Relaxed structures: I-42d SiO2(101) on P63mc BeO(11-20)

2 cells of SiO2(101) on 2 of BeO(11-20), with [010] along [1-100]; the film is strained by −0.6% and −4.7% in the plane and −0.4% along its normal. The learned potential PET-MAD placed the film on the substrate, for up to three pairs of terminations. DFT then relaxed up to 6 Å on each side of the interface, with the rest of the substrate held and the rest of the film rigid, and the same atoms of each slab alone.

The interface (48 Be, 88 O and 20 Si atoms), relaxed in r2SCAN+rVV10:
156
Lattice="0 4.657 0 -8.7324 0 0 0 0 50.4" pbc="T T F"
O -5.976 0.756 7.224
O -1.61 0.756 7.224
O -8.159 3.904 7.224
O -3.793 3.904 7.224
Be -4.474 0.61 7.405
Be -0.107 0.61 7.405
Be -6.658 4.052 7.405
Be -2.291 4.052 7.405
O -8.194 1.551 8.52
Be -6.546 1.57 8.488
O -3.828 1.551 8.52
Be -2.18 1.57 8.488
Be -8.73 3.09 8.488
O -6.012 3.108 8.519
Be -4.364 3.09 8.488
O -1.646 3.108 8.519
O -6.017 0.781 9.877
Be -4.371 0.772 9.893
O -1.651 0.781 9.877
Be -0.004 0.772 9.893
O -8.2 3.877 9.878
Be -6.554 3.886 9.893
O -3.833 3.877 9.878
Be -2.188 3.886 9.893
O -8.2 1.552 11.215
Be -6.55 1.552 11.215
O -3.833 1.552 11.215
Be -2.183 1.552 11.215
O -6.017 3.105 11.215
Be -4.366 3.105 11.215
O -1.65 3.105 11.215
Be 0 3.105 11.215
O -6.017 0.776 12.559
Be -4.366 0.776 12.559
O -1.65 0.776 12.559
Be 0 0.776 12.559
O -8.2 3.881 12.559
Be -6.55 3.881 12.559
O -3.833 3.881 12.559
Be -2.183 3.881 12.559
O -8.2 1.552 13.904
Be -6.55 1.552 13.904
O -3.833 1.552 13.904
Be -2.183 1.552 13.904
O -6.017 3.105 13.904
Be -4.366 3.105 13.904
O -1.65 3.105 13.904
Be 0 3.105 13.904
O -6.017 0.776 15.248
Be -4.366 0.776 15.248
O -1.65 0.776 15.248
Be 0 0.776 15.248
O -8.2 3.881 15.248
Be -6.55 3.881 15.248
O -3.833 3.881 15.248
Be -2.183 3.881 15.248
O -8.2 1.552 16.592
Be -6.55 1.552 16.592
O -3.833 1.552 16.592
Be -2.183 1.552 16.592
O -6.017 3.105 16.592
Be -4.366 3.105 16.592
O -1.65 3.105 16.592
Be 0 3.105 16.592
Be -8.72 0.771 17.943
O -6.016 0.769 17.915
Be -4.379 0.784 17.944
O -8.209 3.87 17.944
Be -6.547 3.876 17.937
O -3.823 3.887 17.943
Be -2.189 3.896 17.91
O -1.652 0.787 17.951
O -6.018 3.091 19.242
O -8.204 1.523 19.269
Be -6.535 1.531 19.293
O -3.82 1.567 19.27
Be -2.201 1.594 19.269
Be -8.702 3.075 19.291
Be -4.397 3.103 19.279
O -1.655 3.133 19.322
Be -2.288 4.073 20.421
O -5.988 0.728 20.565
Be -8.657 0.725 20.677
Be -4.39 0.81 20.708
O -1.617 0.806 20.676
O -8.241 3.812 20.671
Be -6.52 3.858 20.665
O -3.804 3.922 20.67
O -5.999 3.024 21.841
O -8.107 1.463 21.902
O -3.693 1.674 21.888
Be -2.216 1.663 21.886
Be -8.625 2.849 21.876
Be -4.504 2.982 21.873
Be -6.518 1.522 22.02
O -1.365 2.827 22.624
O -5.86 0.827 23.188
Si -1.276 2.773 24.312
O -4.752 3.466 24.444
Si -5.702 0.135 24.558
O -8.71 1.904 24.701
O -2.615 2.127 24.904
O -1.043 4.26 24.856
O -7.152 4.379 25.182
Si -8.536 0.479 25.45
Si -4.103 2.438 25.506
O -4.949 1.086 25.655
O -8.664 0.748 27.027
O -4.051 3.085 26.989
Si -8.431 0.15 28.504
O -2.938 1.315 28.512
Si -4.048 2.481 28.493
O -7.312 3.648 28.502
O -5.465 1.891 29.015
O -1.099 4.22 29.015
Si -2.511 0.149 29.535
O -7.989 1.315 29.522
Si -6.877 2.478 29.535
O -3.623 3.644 29.522
O -2.447 0.731 31.04
O -6.814 3.059 31.04
Si -2.388 0.15 32.545
Si -6.754 2.478 32.545
O -5.643 1.316 32.56
O -1.277 3.644 32.56
O -8.168 1.891 33.061
O -3.801 4.22 33.061
Si -5.213 0.149 33.58
O -1.959 1.315 33.567
Si -0.847 2.478 33.58
O -6.325 3.644 33.567
O -5.15 0.731 35.085
O -0.784 3.059 35.085
Si -5.09 0.15 36.59
O -8.346 1.316 36.605
Si -0.724 2.478 36.59
O -3.979 3.644 36.605
O -2.138 1.891 37.106
O -6.504 4.22 37.106
Si -7.915 0.149 37.625
O -4.661 1.315 37.613
Si -3.549 2.478 37.625
O -0.295 3.644 37.613
O -7.838 0.708 39.136
O -3.423 3.025 39.166
O -2.411 1.069 40.489
Si -7.627 0.116 40.631
Si -3.57 2.232 40.581
O -6.617 3.549 40.62
O -4.95 1.649 41.009
Si -1.895 4.364 41.035
O -0.378 4.075 41.056
O -2.894 3.313 41.635
O -7.414 1.296 41.672
Si -6.227 2.438 41.813
O -5.867 3.028 43.18

The strained slab of I-42d SiO2(101) alone (40 O and 20 Si atoms), relaxed in r2SCAN+rVV10:
60
Lattice="0 4.657 0 -8.7324 0 0 0 0 33.6" pbc="T T F"
O -6.085 0.891 6.794
Si -5.821 0.143 8.09
O -4.694 3.598 8.219
O -0.33 1.23 8.253
O -2.93 1.781 8.749
Si -1.453 2.223 8.7
O -7.155 4.028 8.829
Si -8.498 0.045 9.245
Si -4.427 2.418 9.236
O -1.031 3.633 9.208
O -5.39 1.163 9.381
O -8.586 0.703 10.726
O -4.142 3.034 10.723
Si -8.437 0.127 12.241
O -2.938 1.304 12.246
Si -4.07 2.458 12.218
O -7.333 3.618 12.235
O -5.479 1.869 12.747
O -1.113 4.198 12.747
Si -2.525 0.127 13.266
O -8.003 1.293 13.253
Si -6.891 2.456 13.266
O -3.637 3.622 13.253
O -2.462 0.709 14.771
O -6.828 3.037 14.771
Si -2.402 0.128 16.276
O -5.657 1.294 16.291
Si -6.769 2.456 16.276
O -1.291 3.622 16.291
O -8.182 1.869 16.792
O -3.815 4.198 16.792
Si -5.227 0.127 17.311
O -1.973 1.293 17.298
Si -0.861 2.456 17.311
O -6.339 3.622 17.298
O -5.164 0.709 18.816
O -0.798 3.037 18.816
Si -5.105 0.128 20.321
O -8.36 1.294 20.336
Si -0.738 2.456 20.321
O -3.994 3.622 20.336
O -2.152 1.869 20.837
O -6.518 4.198 20.837
O -4.675 1.293 21.344
O -0.309 3.622 21.344
Si -7.93 0.127 21.357
Si -3.563 2.456 21.357
O -7.852 0.685 22.868
O -3.437 3.003 22.897
O -2.425 1.047 24.22
Si -3.584 2.21 24.312
Si -7.641 0.094 24.362
O -6.631 3.527 24.351
O -4.964 1.627 24.741
O -0.392 4.053 24.787
Si -1.909 4.342 24.766
O -7.428 1.274 25.403
O -2.909 3.291 25.366
Si -6.242 2.416 25.544
O -5.881 3.006 26.911

The interface (48 Be, 88 O and 20 Si atoms), relaxed in r2SCAN+rVV10:
156
Lattice="0 4.657 0 -8.7324 0 0 0 0 50.4" pbc="T T F"
O -5.976 0.756 7.032
O -1.61 0.756 7.032
O -8.159 3.904 7.033
O -3.793 3.904 7.033
Be -4.474 0.61 7.213
Be -0.107 0.61 7.213
Be -6.658 4.052 7.213
Be -2.291 4.052 7.213
O -8.194 1.551 8.328
Be -6.546 1.57 8.296
O -3.828 1.551 8.328
Be -2.18 1.57 8.296
Be -8.73 3.09 8.296
O -6.012 3.108 8.327
Be -4.364 3.09 8.296
O -1.646 3.108 8.327
O -6.017 0.781 9.685
Be -4.371 0.772 9.701
O -1.651 0.781 9.685
Be -0.004 0.772 9.701
O -8.2 3.877 9.686
Be -6.554 3.886 9.702
O -3.833 3.877 9.686
Be -2.188 3.886 9.702
O -8.2 1.552 11.023
Be -6.55 1.552 11.023
O -3.833 1.552 11.023
Be -2.183 1.552 11.023
O -6.017 3.105 11.023
Be -4.366 3.105 11.023
O -1.65 3.105 11.023
Be 0 3.105 11.023
O -6.017 0.776 12.367
Be -4.366 0.776 12.367
O -1.65 0.776 12.367
Be 0 0.776 12.367
O -8.2 3.881 12.367
Be -6.55 3.881 12.367
O -3.833 3.881 12.367
Be -2.183 3.881 12.367
O -8.2 1.552 13.712
Be -6.55 1.552 13.712
O -3.833 1.552 13.712
Be -2.183 1.552 13.712
O -6.017 3.105 13.712
Be -4.366 3.105 13.712
O -1.65 3.105 13.712
Be 0 3.105 13.712
O -6.017 0.776 15.056
Be -4.366 0.776 15.056
O -1.65 0.776 15.056
Be 0 0.776 15.056
O -8.2 3.881 15.056
Be -6.55 3.881 15.056
O -3.833 3.881 15.056
Be -2.183 3.881 15.056
O -8.2 1.552 16.4
Be -6.55 1.552 16.4
O -3.833 1.552 16.4
Be -2.183 1.552 16.4
O -6.017 3.105 16.4
Be -4.366 3.105 16.4
O -1.65 3.105 16.4
Be 0 3.105 16.4
Be -8.731 0.775 17.743
O -6.007 0.77 17.742
Be -4.367 0.771 17.742
O -1.657 0.779 17.749
O -8.202 3.882 17.731
Be -6.561 3.876 17.733
O -3.831 3.879 17.757
Be -2.176 3.881 17.755
Be -6.567 1.55 19.06
O -8.196 1.553 19.055
O -3.833 1.55 19.126
Be -2.168 1.565 19.083
Be -8.732 3.107 19.103
O -6.01 3.093 19.059
Be -4.371 3.102 19.088
O -1.657 3.114 19.096
O -5.986 0.728 20.443
Be -4.378 0.731 20.403
O -8.203 3.901 20.395
Be -6.611 3.864 20.393
Be -8.724 0.775 20.462
O -1.67 0.801 20.458
O -3.809 3.882 20.476
Be -2.114 3.892 20.511
Be -6.704 1.569 21.597
Be -2.123 1.746 21.626
O -5.996 2.997 21.602
O -8.197 1.57 21.668
Be -4.431 3.173 21.743
O -1.599 3.131 21.798
O -3.754 1.562 21.949
Be -8.688 3.083 21.911
O -7.848 3.672 23.111
O -4.671 4.014 23.187
Si -4.367 0.951 23.409
O -5.845 1.61 23.507
Si -6.358 3.266 23.462
O -3.254 1.286 24.511
O -6.309 3.582 25.077
Si -2.903 1.142 26.116
O -1.599 0.256 26.41
O -6.65 1.403 26.43
Si -7.04 2.96 26.372
O -8.645 3 26.491
O -4.192 0.433 26.747
O -2.559 2.572 26.762
Si -1.286 3.51 27.145
Si -5.671 0.554 27.369
O -6.362 3.773 27.607
O -5.525 1.329 28.764
O -1.159 3.657 28.764
Si -5.466 0.748 30.269
O -8.721 1.914 30.284
Si -1.099 3.076 30.269
O -4.354 4.242 30.284
O -6.879 0.161 30.785
O -2.513 2.489 30.785
Si -8.291 0.747 31.304
O -5.036 1.913 31.292
Si -3.924 3.076 31.304
O -0.67 4.242 31.292
O -8.227 1.329 32.809
O -3.861 3.657 32.809
Si -8.168 0.748 34.315
O -2.691 1.914 34.329
Si -3.802 3.076 34.315
O -7.057 4.242 34.329
O -0.849 0.161 34.831
O -5.215 2.489 34.831
Si -2.261 0.747 35.35
O -7.739 1.913 35.337
Si -6.627 3.076 35.35
O -3.373 4.242 35.337
O -2.197 1.329 36.855
O -6.564 3.657 36.855
O -5.605 1.539 38.177
Si -6.553 2.825 38.245
Si -2.158 0.744 38.357
O -1.059 4.237 38.402
O -8.025 2.309 38.657
O -3.581 0.032 38.763
Si -5.029 0.51 39.297
Si -0.579 3.027 39.32
O -1.744 1.911 39.42
O -6.072 3.861 39.45
O -4.915 1.204 40.715
O -0.005 3.732 40.703
Si -7.329 3.461 41.42
O -7.158 1.94 41.711
Si -5.666 1.224 42.212
O -6.4 4.367 42.286
O -4.853 1.77 43.376

The strained slab of I-42d SiO2(101) alone (40 O and 20 Si atoms), relaxed in r2SCAN+rVV10:
60
Lattice="0 4.657 0 -8.7324 0 0 0 0 34.56" pbc="T T F"
O -6.762 4.387 6.763
O -5.282 2.265 7.934
Si -6.281 3.614 7.962
Si -4.785 1.284 9.027
O -5.24 4.44 9.058
O -7.384 3.169 9.177
O -3.255 1.349 9.562
O -5.756 1.768 10.686
Si -7.068 2.907 10.689
O -1.585 4.087 10.73
Si -2.694 0.596 10.89
O -8.377 2.345 11.453
O -3.999 4.619 11.633
O -6.581 4.102 11.681
Si -5.463 0.573 11.849
Si -1.103 2.968 11.807
O -2.127 1.735 11.869
O -5.537 1.313 13.282
O -1.171 3.642 13.282
Si -5.477 0.733 14.787
O 0 1.899 14.802
Si -1.111 3.061 14.787
O -4.366 4.227 14.802
O -6.891 0.146 15.303
O -2.524 2.474 15.303
Si -8.302 0.732 15.822
O -5.048 1.898 15.809
Si -3.936 3.06 15.822
O -0.682 4.227 15.809
O -8.239 1.313 17.327
O -3.873 3.642 17.327
Si -8.18 0.733 18.832
O -2.702 1.899 18.847
Si -3.813 3.061 18.832
O -7.069 4.227 18.847
O -0.86 0.146 19.348
O -5.227 2.474 19.348
Si -2.272 0.732 19.867
O -7.751 1.898 19.855
Si -6.639 3.06 19.867
O -3.384 4.227 19.855
O -2.209 1.313 21.372
O -6.575 3.642 21.372
O -5.617 1.524 22.695
Si -6.565 2.81 22.763
Si -2.17 0.729 22.874
O -1.071 4.222 22.919
O -8.037 2.294 23.174
O -3.593 0.016 23.281
Si -5.041 0.494 23.814
Si -0.59 3.012 23.837
O -1.756 1.896 23.937
O -6.083 3.846 23.967
O -4.927 1.189 25.233
O -0.017 3.717 25.221
Si -7.341 3.446 25.938
O -7.17 1.925 26.229
Si -5.677 1.209 26.73
O -6.411 4.352 26.803
O -4.864 1.754 27.894
